Relaxed crystal structures

RbFeW2O8 (P-3m1), relaxed in r2SCAN:
{"group": "P-3m1", "cell": {"a": 5.722, "c": 7.446}, "sites": [["Rb", "1a", 0, 0, 0], ["Fe", "1b", 0, 0, 0.5], ["W", "2d", "1/3", "2/3", 0.2674], ["O", "2d", "1/3", "2/3", 0.0338], ["O", "6i", 0.1618, 0.8382, 0.3418]]}

Sr2YWO6 (P21/c), relaxed in r2SCAN:
{"group": "P2_1/n", "cell": {"a": 5.798, "b": 5.827, "c": 8.234, "beta": 90.62}, "sites": [["Y", "2a", 0, 0, 0], ["W", "2d", 0, 0, 0.5], ["Sr", "4e", 0.9934, 0.5381, 0.2521], ["O", "4e", 0.0746, 0.9848, 0.2659], ["O", "4e", 0.3052, 0.2239, 0.9579], ["O", "4e", 0.2278, 0.6921, 0.9652]]}

Ca2VWO6 (P21/c), relaxed in r2SCAN:
{"group": "P2_1/n", "cell": {"a": 5.399, "b": 5.541, "c": 7.71, "beta": 89.88}, "sites": [["V", "2a", 0, 0, 0], ["W", "2d", 0, 0, 0.5], ["Ca", "4e", 0.9908, 0.5493, 0.2485], ["O", "4e", 0.081, 0.9768, 0.2558], ["O", "4e", 0.3051, 0.213, 0.9562], ["O", "4e", 0.2097, 0.6974, 0.9597]]}

Sr2VWO6 (I4/m), relaxed in r2SCAN:
{"group": "I4/m", "cell": {"a": 5.573, "c": 7.909}, "sites": [["Sr", "4d", 0, 0.5, 0.25], ["V", "2a", 0, 0, 0], ["W", "2b", 0, 0, 0.5], ["O", "4e", 0, 0, 0.2547], ["O", "8h", 0.2325, 0.2792, 0]]}
